Relaxed surfaces of ZrLuBi2 (P-3m1)

Miller indices refer to the conventional cell with roughly a = 4.3 Å, c = 7.1 Å. A slab's termination, or an adsorbate's site, needn't be the most stable one. Unless it was free, the lattice is the bulk crystal's, which may come from another functional.

A (10-10) slab (4 Bi, 2 Lu and 2 Zr atoms), relaxed in RPBE:
8
Lattice="4.3834 0 0 0 7.1844 0 0 0 21.5669" pbc="T T F"
Bi 0 5.591 7.546
Lu 2.192 3.787 8.879
Zr 2.192 7.017 9.128
Bi 0 1.835 9.961
Bi 2.192 5.349 11.606
Zr 0 0.168 12.439
Lu 0 3.398 12.688
Bi 2.192 1.594 14.021

A (10-10) slab with N added as an adsorbate (8 Bi, 4 Lu, 1 N and 4 Zr atoms), relaxed in RPBE with the first 8 atoms held:
17
Lattice="4.3834 7.1844 0 -4.3834 7.1844 0 0 0 21.5669" pbc="T T F"
Bi 0 5.591 6.296
Bi 0 12.775 6.296
Lu -2.192 3.787 7.629
Lu 2.192 3.787 7.629
Zr -2.192 7.017 7.878
Zr 2.192 7.017 7.878
Bi 0 1.835 8.711
Bi 0 9.02 8.711
Bi -2.086 5.378 10.295
Bi 2.084 5.378 10.296
Zr -0.001 7.475 11.271
Lu -0.001 3.303 11.478
Zr 0 14.178 11.7
Lu -0.001 10.892 11.853
Bi -2.143 8.806 12.84
Bi 2.141 8.805 12.839
N -0.001 12.711 12.844

A (10-10) slab with N added as an adsorbate (8 Bi, 4 Lu, 1 N and 4 Zr atoms), relaxed in RPBE with the first 8 atoms held:
17
Lattice="4.3834 7.1844 0 -4.3834 7.1844 0 0 0 21.5669" pbc="T T F"
Bi 0 5.591 6.296
Bi 0 12.775 6.296
Lu -2.192 3.787 7.629
Lu 2.192 3.787 7.629
Zr -2.192 7.017 7.878
Zr 2.192 7.017 7.878
Bi 0 1.835 8.711
Bi 0 9.02 8.711
Bi 2.198 5.3 10.202
Bi -2.185 5.585 10.494
Lu 0.042 3.509 11.366
Zr 0.395 7.448 11.395
Zr 4 7.449 11.396
Lu -0.03 10.693 11.367
N 2.198 7.281 12.338
Bi -2.186 8.822 12.661
Bi 2.198 9.398 13.266

A (10-10) slab (8 Bi, 4 Lu and 4 Zr atoms), relaxed in RPBE with the first 8 atoms held:
16
Lattice="4.3834 7.1844 0 -4.3834 7.1844 0 0 0 21.5669" pbc="T T F"
Bi 0 5.591 6.296
Bi 0 12.775 6.296
Lu -2.192 3.787 7.629
Lu 2.192 3.787 7.629
Zr -2.192 7.017 7.878
Zr 2.192 7.017 7.878
Bi 0 1.835 8.711
Bi 0 9.02 8.711
Bi -2.194 5.35 10.352
Bi 2.192 5.35 10.353
Zr 0 0.172 11.19
Zr -0.001 7.355 11.186
Lu -0.001 3.4 11.434
Lu -0.001 10.583 11.438
Bi -2.193 8.783 12.765
Bi 2.191 8.782 12.765
